Relaxed point defects in C14Nb4Al4Si7 (P3m1)

Each is one defect in a periodic cell, named by the atoms that it adds and removes. Nearby atoms may have rearranged, and its site needn't be the most stable one. Unless it was free, the lattice is the bulk crystal's, which may come from another functional.

Cu in place of one Nb atom (Al28C98CuNb27Si49), relaxed in r2SCAN:
203
Lattice="-7.9061 -2.7388 0 6.3249 -5.4775 0 0 0 36.48" pbc="T T T"
C 3.165 -5.471 0.012
C -4.749 -2.74 0.012
C -1.575 -2.743 0.012
C 1.582 -2.738 0.004
Cu -1.57 -6.384 1.322
Nb 3.166 -3.66 1.447
Nb -6.317 -3.644 1.447
Nb -0.007 -3.649 1.446
Nb 1.576 -6.399 1.455
Nb -3.149 -3.652 1.455
Nb -1.585 -0.902 1.455
C 0.004 -7.306 2.652
C -4.739 -4.566 2.663
C -1.578 -4.56 2.652
C 1.579 -4.565 2.663
C 4.741 -4.563 2.652
C -3.161 -1.826 2.665
C 0.002 -1.822 2.663
Nb -1.568 -8.18 3.881
Nb -3.136 -5.506 3.881
Nb -0.036 -5.484 3.881
Nb 3.101 -5.519 3.939
Nb -4.674 -2.771 3.939
Nb -1.585 -2.663 3.939
Nb 1.583 -2.738 3.922
C -1.58 -6.389 5.314
C 1.578 -6.395 5.33
C -6.319 -3.652 5.315
C -3.154 -3.652 5.33
C 3.161 -3.654 5.315
C 0 -3.646 5.315
C -1.582 -0.905 5.33
Al 0.001 -7.307 6.246
Al -4.739 -4.575 6.25
Al -1.575 -4.562 6.246
Al 1.571 -4.561 6.25
Al 4.741 -4.561 6.247
Al 0.01 -1.817 6.25
Al -3.161 -1.825 6.268
C 0 -7.303 8.213
C -4.741 -4.564 8.214
C -1.579 -4.565 8.213
C 1.582 -4.564 8.214
C 4.745 -4.562 8.213
C -3.161 -1.825 8.224
C 0.002 -1.824 8.214
Si -1.58 -6.39 8.804
Si 1.579 -6.389 8.805
Si -3.159 -3.654 8.806
Si 0 -3.651 8.804
Si 3.165 -3.652 8.804
Si -6.323 -3.65 8.804
Si -1.578 -0.909 8.806
C -1.58 -6.39 10.702
C 1.582 -6.389 10.702
C -6.323 -3.651 10.701
C -3.161 -3.651 10.702
C 0.002 -3.65 10.701
C 3.163 -3.651 10.701
C -1.579 -0.912 10.702
Si -3.161 -5.477 11.313
Si 0.001 -5.476 11.313
Si 3.164 -5.477 11.313
Si -7.904 -2.738 11.313
Si -4.742 -2.738 11.313
Si -1.58 -2.738 11.313
Si 1.583 -2.738 11.312
C -3.161 -5.477 13.206
C 0.001 -5.477 13.206
C 3.164 -5.477 13.206
C -7.905 -2.738 13.206
C -4.742 -2.738 13.206
C -1.58 -2.738 13.206
C 1.583 -2.738 13.206
Si 0.001 -7.303 13.818
Si -4.742 -4.564 13.818
Si -1.58 -4.564 13.818
Si 1.583 -4.564 13.818
Si 4.745 -4.564 13.818
Si -3.161 -1.825 13.817
Si 0.001 -1.825 13.818
C 0.001 -7.303 15.71
C -4.742 -4.564 15.71
C -1.58 -4.564 15.71
C 1.582 -4.564 15.71
C 4.745 -4.564 15.71
C -3.161 -1.825 15.71
C 0.001 -1.825 15.71
Si -1.58 -6.39 16.322
Si 1.583 -6.39 16.322
Si -6.324 -3.651 16.322
Si -3.161 -3.651 16.322
Si 0.001 -3.651 16.322
Si 3.164 -3.651 16.322
Si -1.58 -0.912 16.322
C -1.58 -6.39 18.215
C 1.582 -6.39 18.215
C -6.324 -3.651 18.215
C -3.161 -3.651 18.215
C 0.001 -3.651 18.215
C 3.164 -3.651 18.215
C -1.58 -0.912 18.215
Si -3.161 -5.477 18.827
Si 0.001 -5.477 18.827
Si 3.164 -5.477 18.827
Si -7.905 -2.738 18.827
Si -4.742 -2.738 18.827
Si -1.58 -2.738 18.827
Si 1.582 -2.738 18.827
C -3.161 -5.477 20.719
C 0.001 -5.477 20.719
C 3.164 -5.477 20.719
C -7.905 -2.738 20.719
C -4.742 -2.738 20.719
C -1.58 -2.738 20.719
C 1.582 -2.738 20.719
Si 0.001 -7.303 21.331
Si -4.743 -4.564 21.331
Si -1.58 -4.564 21.331
Si 1.582 -4.564 21.331
Si 4.745 -4.564 21.331
Si -3.161 -1.825 21.331
Si 0.001 -1.825 21.331
C 0.001 -7.303 23.222
C -4.743 -4.564 23.222
C -1.58 -4.564 23.222
C 1.582 -4.564 23.222
C 4.745 -4.564 23.222
C -3.161 -1.825 23.222
C 0.001 -1.825 23.222
Si -1.58 -6.39 23.851
Si 1.582 -6.39 23.851
Si -6.324 -3.651 23.851
Si -3.161 -3.651 23.851
Si 0.001 -3.651 23.851
Si 3.163 -3.651 23.851
Si -1.58 -0.912 23.851
C -1.58 -6.39 25.708
C 1.582 -6.39 25.709
C -6.324 -3.651 25.708
C -3.161 -3.651 25.709
C 0.001 -3.651 25.708
C 3.163 -3.651 25.708
C -1.58 -0.912 25.708
Al 0.001 -7.303 26.086
Al -4.743 -4.564 26.085
Al -1.58 -4.564 26.086
Al 1.582 -4.564 26.085
Al 4.745 -4.564 26.086
Al -3.162 -1.825 26.084
Al 0.001 -1.825 26.085
Al -1.58 -6.39 27.952
Al 1.582 -6.39 27.951
Al -6.324 -3.651 27.953
Al -3.162 -3.651 27.951
Al 0.001 -3.651 27.953
Al 3.163 -3.651 27.953
Al -1.58 -0.913 27.951
C 0.001 -7.303 28.312
C -4.743 -4.564 28.313
C -1.58 -4.564 28.312
C 1.582 -4.564 28.313
C 4.744 -4.564 28.312
C -3.162 -1.825 28.313
C 0.001 -1.825 28.313
Al -0.001 -7.303 30.233
Al -4.74 -4.564 30.234
Al -1.579 -4.565 30.233
Al 1.581 -4.567 30.234
Al 4.745 -4.563 30.233
Al -3.162 -1.825 30.232
Al -0.001 -1.823 30.234
C -1.58 -6.39 31.166
C 1.581 -6.392 31.17
C -6.324 -3.652 31.169
C -3.159 -3.652 31.17
C 0.001 -3.651 31.169
C 3.163 -3.651 31.169
C -1.581 -0.91 31.17
Nb -1.577 -8.204 32.586
Nb -3.153 -5.486 32.586
Nb -0.011 -5.48 32.586
Nb 3.168 -5.479 32.575
Nb -4.743 -2.733 32.575
Nb -1.585 -2.741 32.575
Nb 1.582 -2.739 32.57
C -0.002 -7.301 33.835
C -4.745 -4.564 33.817
C -1.58 -4.567 33.835
C 1.583 -4.562 33.817
C 4.747 -4.562 33.835
C -3.161 -1.825 33.822
C 0.002 -1.827 33.817
Nb 0.007 -3.672 35.048
Nb -6.345 -3.646 35.048
Nb 3.179 -3.635 35.048
Nb -1.581 -6.39 35.108
Nb 1.57 -6.39 35.052
Nb -3.155 -3.662 35.052
Nb -1.574 -0.902 35.052
C -3.222 -5.439 36.433
C 0.062 -5.444 36.435
C -0.001 -0.07 36.433

Cu in place of one Al atom (Al27C98CuNb28Si49), relaxed in r2SCAN:
203
Lattice="-7.9061 -2.7388 0 6.3249 -5.4775 0 0 0 36.48" pbc="T T T"
C -3.164 -5.477 0.006
C -0.001 -5.477 0.009
C 3.163 -5.477 0.006
C -4.743 -2.738 0.009
C -1.581 -2.739 0.006
C 1.582 -2.74 0.006
C 0 -0.001 0.009
Nb -1.586 -6.387 1.45
Nb 1.586 -6.388 1.45
Nb -6.325 -3.658 1.45
Nb 0 -3.666 1.442
Nb 3.162 -3.652 1.428
Nb -3.175 -3.645 1.442
Nb -1.569 -0.905 1.442
C 0 -7.303 2.685
C -4.742 -4.561 2.673
C -1.583 -4.562 2.672
C 1.577 -4.565 2.673
C 4.746 -4.568 2.673
C -3.159 -1.826 2.672
C -0.002 -1.828 2.672
Nb -3.179 -5.47 3.913
Nb 3.177 -5.467 3.913
Nb 1.583 -2.757 3.913
Nb -1.581 -2.739 3.914
Nb -1.556 -8.202 3.963
Nb -0.001 -5.507 3.963
Nb -4.769 -2.724 3.963
C -1.621 -6.367 5.283
C 1.621 -6.368 5.283
C -6.325 -3.697 5.283
C -0.004 -3.658 5.327
C 3.162 -3.652 5.323
C -3.166 -3.645 5.327
C -1.574 -0.913 5.327
Cu 0 -7.303 6.191
Al -1.576 -4.58 6.265
Al 1.574 -4.582 6.264
Al 4.762 -4.562 6.264
Al -4.755 -4.549 6.264
Al -3.178 -1.822 6.265
Al 0.011 -1.814 6.265
C 0 -7.303 8.231
C -4.744 -4.568 8.222
C -1.584 -4.564 8.223
C 1.584 -4.564 8.222
C 4.741 -4.562 8.222
C -3.16 -1.823 8.223
C 0.001 -1.829 8.223
Si -1.57 -6.397 8.793
Si 1.57 -6.397 8.793
Si -3.163 -3.652 8.806
Si 0 -3.652 8.806
Si 3.162 -3.652 8.807
Si -6.325 -3.639 8.793
Si -1.581 -0.912 8.806
C -1.581 -6.391 10.703
C 1.581 -6.39 10.703
C -6.325 -3.652 10.703
C -3.163 -3.651 10.704
C 0 -3.653 10.704
C 3.162 -3.652 10.705
C -1.58 -0.912 10.704
Si -3.162 -5.477 11.31
Si 0 -5.479 11.309
Si 3.163 -5.478 11.31
Si -7.905 -2.738 11.309
Si -4.745 -2.738 11.309
Si -1.581 -2.739 11.311
Si 1.581 -2.739 11.31
C -3.162 -5.477 13.206
C 0 -5.478 13.206
C 3.162 -5.478 13.206
C -4.744 -2.739 13.206
C -1.581 -2.739 13.206
C 1.581 -2.738 13.206
C 0 0 13.206
Si 0 -7.303 13.815
Si -4.744 -4.564 13.815
Si -1.581 -4.565 13.815
Si 1.581 -4.565 13.815
Si 4.744 -4.564 13.815
Si -3.163 -1.826 13.815
Si 0 -1.826 13.815
C 0 -7.303 15.709
C -4.744 -4.565 15.709
C -1.581 -4.565 15.709
C 1.581 -4.565 15.709
C 4.744 -4.565 15.709
C -3.162 -1.826 15.709
C 0 -1.826 15.709
Si -1.581 -6.39 16.319
Si 1.581 -6.39 16.319
Si -6.325 -3.652 16.319
Si -3.162 -3.652 16.32
Si 0 -3.652 16.32
Si 3.162 -3.652 16.319
Si -1.581 -0.913 16.32
C -1.581 -6.39 18.213
C 1.581 -6.39 18.213
C -6.325 -3.652 18.213
C -3.162 -3.652 18.213
C 0 -3.652 18.213
C 3.162 -3.652 18.213
C -1.581 -0.913 18.213
Si -3.162 -5.478 18.824
Si 0 -5.478 18.824
Si 3.162 -5.478 18.824
Si -4.744 -2.739 18.824
Si -1.581 -2.739 18.824
Si 1.581 -2.739 18.824
Si 0 0 18.824
C -3.162 -5.478 20.717
C 0 -5.478 20.717
C 3.162 -5.478 20.717
C -4.744 -2.739 20.717
C -1.581 -2.739 20.717
C 1.581 -2.739 20.717
C 0 0 20.717
Si 0 -7.303 21.327
Si -4.744 -4.565 21.327
Si -1.581 -4.565 21.327
Si 1.581 -4.565 21.327
Si 4.744 -4.565 21.327
Si -3.162 -1.826 21.327
Si 0 -1.826 21.327
C 0 -7.303 23.218
C -4.744 -4.565 23.218
C -1.581 -4.565 23.218
C 1.581 -4.565 23.218
C 4.744 -4.565 23.218
C -3.162 -1.826 23.218
C 0 -1.826 23.218
Si -1.581 -6.39 23.847
Si 1.581 -6.39 23.847
Si -6.325 -3.652 23.847
Si -3.162 -3.652 23.847
Si 0 -3.652 23.847
Si 3.162 -3.652 23.847
Si -1.581 -0.913 23.847
C -1.581 -6.391 25.705
C 1.581 -6.39 25.705
C -6.325 -3.652 25.705
C -3.162 -3.652 25.705
C 0 -3.652 25.705
C 3.162 -3.652 25.705
C -1.581 -0.913 25.705
Al 0 -7.303 26.083
Al -4.744 -4.565 26.082
Al -1.581 -4.565 26.082
Al 1.581 -4.565 26.082
Al 4.744 -4.565 26.082
Al -3.163 -1.826 26.082
Al 0 -1.826 26.082
Al -1.581 -6.391 27.949
Al 1.581 -6.39 27.949
Al -6.325 -3.652 27.949
Al -3.162 -3.652 27.949
Al 0 -3.652 27.949
Al 3.162 -3.652 27.949
Al -1.581 -0.913 27.949
C 0 -7.303 28.308
C -4.744 -4.565 28.308
C -1.581 -4.565 28.308
C 1.581 -4.564 28.308
C 4.744 -4.565 28.308
C -3.162 -1.826 28.308
C 0 -1.826 28.308
Al 0 -7.303 30.23
Al -4.743 -4.564 30.23
Al -1.581 -4.565 30.229
Al 1.581 -4.564 30.23
Al 4.744 -4.565 30.23
Al -3.163 -1.826 30.229
Al 0 -1.826 30.229
C -1.581 -6.391 31.163
C 1.581 -6.39 31.163
C -6.325 -3.651 31.163
C -3.162 -3.652 31.164
C 0 -3.651 31.164
C 3.162 -3.652 31.164
C -1.582 -0.913 31.164
Nb -3.16 -5.479 32.573
Nb -0.001 -5.477 32.576
Nb 3.16 -5.479 32.573
Nb -4.743 -2.738 32.576
Nb -1.581 -2.739 32.574
Nb 1.581 -2.736 32.573
Nb 0 -0.001 32.576
C 0 -7.303 33.822
C -4.745 -4.564 33.821
C -1.581 -4.565 33.822
C 1.581 -4.566 33.821
C 4.745 -4.564 33.821
C -3.163 -1.826 33.822
C 0 -1.825 33.822
Nb -1.581 -6.391 35.041
Nb 1.58 -6.391 35.041
Nb -6.324 -3.651 35.041
Nb -3.162 -3.651 35.038
Nb -0.001 -3.651 35.038
Nb 3.162 -3.652 35.032
Nb -1.581 -0.914 35.038

Cu in place of one Si atom (Al28C98CuNb28Si48, net moment 2.8 μB), relaxed in r2SCAN:
203
Lattice="-7.9061 -2.7388 0 6.3249 -5.4775 0 0 0 36.48" pbc="T T T"
C -3.162 -5.477 0.006
C 0.001 -5.478 0.006
C 3.163 -5.477 0.006
C -4.744 -2.739 0.006
C -1.581 -2.739 0.006
C 1.581 -2.739 0.006
C -0.001 0 0.006
Nb -1.581 -6.39 1.449
Nb 1.582 -6.39 1.449
Nb -6.325 -3.652 1.449
Nb -3.163 -3.651 1.449
Nb 0 -3.652 1.449
Nb 3.163 -3.652 1.449
Nb -1.581 -0.913 1.449
C 0 -7.303 2.667
C -4.744 -4.565 2.667
C -1.581 -4.565 2.667
C 1.581 -4.565 2.667
C 4.744 -4.565 2.667
C -3.162 -1.826 2.667
C 0 -1.826 2.667
Nb -3.162 -5.477 3.913
Nb 0 -5.478 3.913
Nb 3.162 -5.478 3.913
Nb -4.744 -2.739 3.913
Nb -1.581 -2.739 3.913
Nb 1.581 -2.739 3.913
Nb 0 0 3.913
C -1.581 -6.39 5.324
C 1.581 -6.39 5.324
C -6.325 -3.652 5.324
C -3.162 -3.652 5.324
C 0 -3.652 5.324
C 3.162 -3.652 5.324
C -1.581 -0.913 5.324
Al 0 -7.303 6.255
Al -4.744 -4.565 6.255
Al -1.581 -4.565 6.255
Al 1.581 -4.565 6.255
Al 4.744 -4.565 6.255
Al -3.162 -1.826 6.255
Al 0 -1.826 6.255
C 0 -7.303 8.218
C -4.744 -4.565 8.218
C -1.581 -4.565 8.218
C 1.581 -4.565 8.218
C 4.744 -4.565 8.218
C -3.162 -1.826 8.218
C 0 -1.826 8.218
Si -1.581 -6.39 8.806
Si 1.581 -6.39 8.806
Si -6.325 -3.652 8.806
Si -3.162 -3.652 8.806
Si 0 -3.652 8.806
Si 3.162 -3.652 8.806
Si -1.581 -0.913 8.806
C -1.581 -6.39 10.703
C 1.581 -6.39 10.703
C -6.325 -3.652 10.703
C -3.162 -3.652 10.703
C 0 -3.652 10.703
C 3.162 -3.652 10.703
C -1.581 -0.913 10.703
Si -3.162 -5.477 11.312
Si 0 -5.478 11.312
Si 3.162 -5.478 11.312
Si -4.744 -2.739 11.312
Si -1.581 -2.739 11.312
Si 1.581 -2.739 11.312
Si 0 0 11.312
C -3.162 -5.477 13.205
C 0 -5.478 13.205
C 3.163 -5.477 13.205
C -4.744 -2.739 13.205
C -1.581 -2.739 13.205
C 1.581 -2.739 13.205
C 0 0 13.205
Si 0 -7.303 13.815
Si -4.744 -4.565 13.815
Si -1.581 -4.565 13.815
Si 1.581 -4.565 13.815
Si 4.744 -4.564 13.815
Si -3.162 -1.826 13.815
Si 0 -1.826 13.815
C 0 -7.304 15.708
C -4.744 -4.564 15.707
C -1.581 -4.565 15.708
C 1.581 -4.565 15.707
C 4.744 -4.564 15.708
C -3.162 -1.826 15.708
C 0 -1.826 15.707
Si -1.581 -6.39 16.319
Si 1.581 -6.39 16.317
Si -6.325 -3.652 16.318
Si -3.162 -3.652 16.317
Si 0 -3.652 16.318
Si 3.162 -3.651 16.318
Si -1.581 -0.912 16.317
C -1.581 -6.39 18.211
C 1.58 -6.391 18.209
C -6.325 -3.652 18.211
C -3.161 -3.653 18.209
C 0 -3.652 18.211
C 3.162 -3.651 18.211
C -1.581 -0.911 18.209
Si -3.162 -5.478 18.823
Si -0.001 -5.477 18.823
Si 3.161 -5.478 18.818
Si -4.743 -2.74 18.818
Si -1.58 -2.738 18.818
Si 1.581 -2.739 18.823
Si 0 0.001 18.823
C -1.58 -8.215 20.717
C -3.161 -5.479 20.717
C -0.002 -5.478 20.717
C 3.154 -5.48 20.708
C -4.737 -2.745 20.708
C -1.579 -2.73 20.708
C 1.581 -2.739 20.715
Si 0 -7.302 21.326
Si -4.743 -4.568 21.329
Si -1.582 -4.565 21.326
Si 1.578 -4.564 21.329
Si 4.745 -4.565 21.326
Si -3.162 -1.826 21.326
Si 0.002 -1.824 21.329
C 0.116 -7.367 23.192
C -4.738 -4.58 23.218
C 1.565 -4.562 23.218
C 4.631 -4.634 23.192
C -1.585 -4.432 23.192
C -3.162 -1.826 23.216
C 0.011 -1.813 23.218
Cu -1.581 -6.39 23.813
Si 1.593 -6.38 23.852
Si -6.315 -3.662 23.853
Si 3.148 -3.655 23.853
Si -3.177 -3.647 23.852
Si 0.004 -3.638 23.853
Si -1.578 -0.928 23.852
C 1.589 -6.385 25.706
C -6.32 -3.659 25.706
C 3.154 -3.652 25.706
C -3.172 -3.648 25.706
C 0.004 -3.644 25.706
C -1.58 -0.923 25.706
C -1.581 -6.39 25.779
Al 0.01 -7.308 26.042
Al -1.583 -4.553 26.042
Al 4.735 -4.571 26.042
Al -4.742 -4.569 26.098
Al 1.577 -4.564 26.098
Al -3.162 -1.826 26.097
Al 0.003 -1.822 26.098
Al -1.581 -6.39 27.948
Al 1.576 -6.392 27.954
Al -3.158 -3.655 27.954
Al -0.006 -3.653 27.953
Al 3.167 -3.656 27.953
Al -6.324 -3.646 27.953
Al -1.58 -0.908 27.954
C 0.001 -7.304 28.323
C -4.744 -4.566 28.307
C -1.582 -4.563 28.323
C 1.58 -4.564 28.307
C 4.743 -4.565 28.323
C -3.162 -1.826 28.307
C 0.001 -1.825 28.307
Al -0.002 -7.302 30.24
Al -4.743 -4.565 30.23
Al -1.581 -4.567 30.24
Al 1.581 -4.565 30.23
Al 4.746 -4.563 30.24
Al -3.162 -1.826 30.23
Al 0 -1.826 30.23
C -1.581 -6.39 31.175
C 1.582 -6.39 31.168
C -6.325 -3.653 31.168
C -3.164 -3.651 31.168
C 0.001 -3.651 31.168
C 3.161 -3.651 31.168
C -1.581 -0.914 31.168
Nb -3.163 -5.477 32.58
Nb 0.001 -5.477 32.58
Nb 3.162 -5.478 32.578
Nb -4.744 -2.739 32.578
Nb -1.581 -2.739 32.578
Nb 1.581 -2.739 32.578
Nb 0 -0.001 32.58
C 0 -7.303 33.825
C -4.744 -4.564 33.825
C -1.581 -4.564 33.825
C 1.582 -4.564 33.825
C 4.744 -4.565 33.825
C -3.162 -1.826 33.824
C 0 -1.827 33.825
Nb -1.581 -6.39 35.041
Nb 1.582 -6.391 35.041
Nb -6.325 -3.652 35.041
Nb -3.162 -3.651 35.041
Nb 0 -3.652 35.041
Nb 3.162 -3.652 35.041
Nb -1.582 -0.913 35.041

Cu in place of one C atom (Al28C97CuNb28Si49), relaxed in r2SCAN:
203
Lattice="-7.9061 -2.7388 0 6.3249 -5.4775 0 0 0 36.48" pbc="T T T"
C -3.135 -5.477 0.002
C -0.017 -5.462 0.002
C 3.161 -5.501 0.002
C -4.756 -2.759 0.002
Cu -7.904 -2.737 0.002
C -1.591 -2.715 0.002
C 1.606 -2.729 0.002
Nb 1.559 -6.39 1.454
Nb -1.578 -6.26 1.523
Nb -6.212 -3.716 1.523
Nb -3.16 -3.651 1.453
Nb 3.176 -3.67 1.454
Nb 0.013 -3.629 1.454
Nb -1.692 -0.975 1.523
C -0.009 -7.308 2.68
C -4.723 -4.581 2.713
C 1.582 -4.564 2.677
C 4.755 -4.57 2.68
C -1.573 -4.539 2.714
C -3.186 -1.832 2.713
C 0.002 -1.813 2.679
Nb 0.01 -5.477 3.947
Nb 3.16 -5.469 3.947
Nb -7.904 -2.738 3.934
Nb 1.577 -2.746 3.946
Nb -3.187 -5.476 3.953
Nb -1.568 -2.76 3.953
Nb -4.729 -2.717 3.954
C -1.577 -6.392 5.348
C -6.328 -3.653 5.349
C -1.581 -0.908 5.348
C 1.58 -6.391 5.354
C -3.162 -3.651 5.359
C 3.165 -3.652 5.354
C 0.001 -3.65 5.354
Al -0.002 -7.307 6.279
Al -4.747 -4.561 6.282
Al -1.581 -4.569 6.282
Al 1.582 -4.564 6.283
Al 4.75 -4.565 6.279
Al -3.157 -1.824 6.282
Al -0.001 -1.821 6.278
C 0.001 -7.303 8.239
C -4.744 -4.564 8.241
C -1.58 -4.565 8.241
C 1.582 -4.564 8.241
C 4.745 -4.564 8.239
C -3.161 -1.825 8.241
C 0 -1.825 8.239
Si -1.58 -6.39 8.828
Si 1.582 -6.39 8.827
Si -6.325 -3.651 8.828
Si -3.162 -3.651 8.826
Si 0.001 -3.651 8.827
Si 3.163 -3.651 8.827
Si -1.58 -0.912 8.827
C -1.58 -6.39 10.721
C 1.582 -6.39 10.721
C -6.324 -3.651 10.721
C -3.161 -3.651 10.721
C 0.001 -3.651 10.721
C 3.164 -3.651 10.721
C -1.58 -0.912 10.721
Si -3.161 -5.477 11.329
Si 0.001 -5.477 11.329
Si 3.164 -5.477 11.329
Si -7.905 -2.738 11.329
Si -4.743 -2.738 11.329
Si -1.58 -2.738 11.329
Si 1.582 -2.738 11.329
C -3.161 -5.477 13.219
C 0.001 -5.477 13.219
C 3.164 -5.477 13.219
C -7.905 -2.738 13.22
C -4.742 -2.738 13.219
C -1.58 -2.738 13.219
C 1.582 -2.738 13.219
Si 0.001 -7.303 13.828
Si -4.742 -4.564 13.828
Si -1.58 -4.564 13.828
Si 1.582 -4.564 13.828
Si 4.745 -4.564 13.828
Si -3.161 -1.825 13.828
Si 0.001 -1.825 13.828
C 0.001 -7.303 15.718
C -4.743 -4.564 15.718
C -1.58 -4.564 15.718
C 1.582 -4.564 15.718
C 4.745 -4.564 15.718
C -3.162 -1.825 15.718
C 0.001 -1.826 15.718
Si -1.58 -6.39 16.327
Si 1.582 -6.39 16.327
Si -6.324 -3.651 16.327
Si -3.162 -3.651 16.327
Si 0.001 -3.651 16.327
Si 3.163 -3.651 16.327
Si -1.58 -0.913 16.327
C -1.58 -6.39 18.216
C 1.582 -6.39 18.216
C -6.324 -3.651 18.216
C -3.161 -3.651 18.216
C 0.001 -3.651 18.216
C 3.163 -3.651 18.216
C -1.58 -0.912 18.216
Si -3.161 -5.477 18.826
Si 0.001 -5.477 18.826
Si 3.164 -5.477 18.826
Si -7.905 -2.738 18.826
Si -4.743 -2.738 18.826
Si -1.58 -2.738 18.826
Si 1.582 -2.738 18.826
C -3.161 -5.477 20.715
C 0.001 -5.477 20.715
C 3.164 -5.477 20.715
C -7.905 -2.738 20.715
C -4.742 -2.738 20.715
C -1.58 -2.738 20.715
C 1.583 -2.738 20.715
Si 0.002 -7.303 21.324
Si -4.742 -4.564 21.324
Si -1.58 -4.564 21.324
Si 1.583 -4.564 21.324
Si 4.745 -4.564 21.324
Si -3.161 -1.825 21.324
Si 0.002 -1.825 21.324
C 0.001 -7.303 23.212
C -4.742 -4.564 23.211
C -1.58 -4.564 23.211
C 1.583 -4.564 23.211
C 4.745 -4.564 23.212
C -3.161 -1.825 23.211
C 0.001 -1.825 23.212
Si -1.58 -6.39 23.838
Si 1.583 -6.389 23.838
Si -6.323 -3.651 23.838
Si -3.161 -3.651 23.838
Si 0.001 -3.652 23.838
Si 3.164 -3.651 23.838
Si -1.58 -0.912 23.838
C -1.58 -6.39 25.692
C 1.583 -6.39 25.692
C -6.323 -3.651 25.693
C -3.161 -3.651 25.692
C 0.001 -3.651 25.692
C 3.163 -3.651 25.692
C -1.58 -0.912 25.692
Al 0.002 -7.302 26.066
Al -4.742 -4.564 26.069
Al -1.58 -4.564 26.069
Al 1.582 -4.564 26.07
Al 4.745 -4.563 26.068
Al -3.161 -1.825 26.069
Al 0.001 -1.826 26.065
Al -1.579 -6.39 27.926
Al 1.582 -6.39 27.928
Al -6.325 -3.651 27.924
Al -3.161 -3.651 27.93
Al 3.164 -3.651 27.93
Al 0.001 -3.65 27.929
Al -1.579 -0.912 27.926
C 0.001 -7.304 28.286
C -4.744 -4.564 28.283
C -1.58 -4.565 28.283
C 1.582 -4.564 28.283
C 4.746 -4.564 28.286
C -3.161 -1.824 28.283
C 0.001 -1.825 28.287
Al -0.002 -7.307 30.204
Al -4.748 -4.561 30.201
Al -1.581 -4.569 30.201
Al 1.582 -4.564 30.2
Al 4.751 -4.565 30.205
Al -3.157 -1.823 30.201
Al 0 -1.82 30.205
C -1.577 -6.392 31.138
C 1.58 -6.391 31.132
C -6.327 -3.653 31.138
C -3.161 -3.651 31.126
C 3.165 -3.652 31.132
C 0.001 -3.65 31.132
C -1.581 -0.908 31.138
Nb -3.187 -5.476 32.532
Nb 0.011 -5.478 32.539
Nb 3.161 -5.467 32.54
Nb -1.568 -2.761 32.532
Nb -4.729 -2.717 32.531
Nb 1.577 -2.746 32.54
Nb -7.904 -2.738 32.552
C -0.008 -7.308 33.804
C -4.723 -4.581 33.771
C 1.583 -4.563 33.807
C 4.755 -4.57 33.805
C -1.573 -4.539 33.771
C -3.186 -1.832 33.772
C 0.002 -1.813 33.805
Nb 1.559 -6.39 35.031
Nb -1.578 -6.261 34.962
Nb -6.212 -3.715 34.962
Nb -3.16 -3.651 35.031
Nb 3.176 -3.67 35.031
Nb 0.013 -3.629 35.031
Nb -1.691 -0.975 34.962
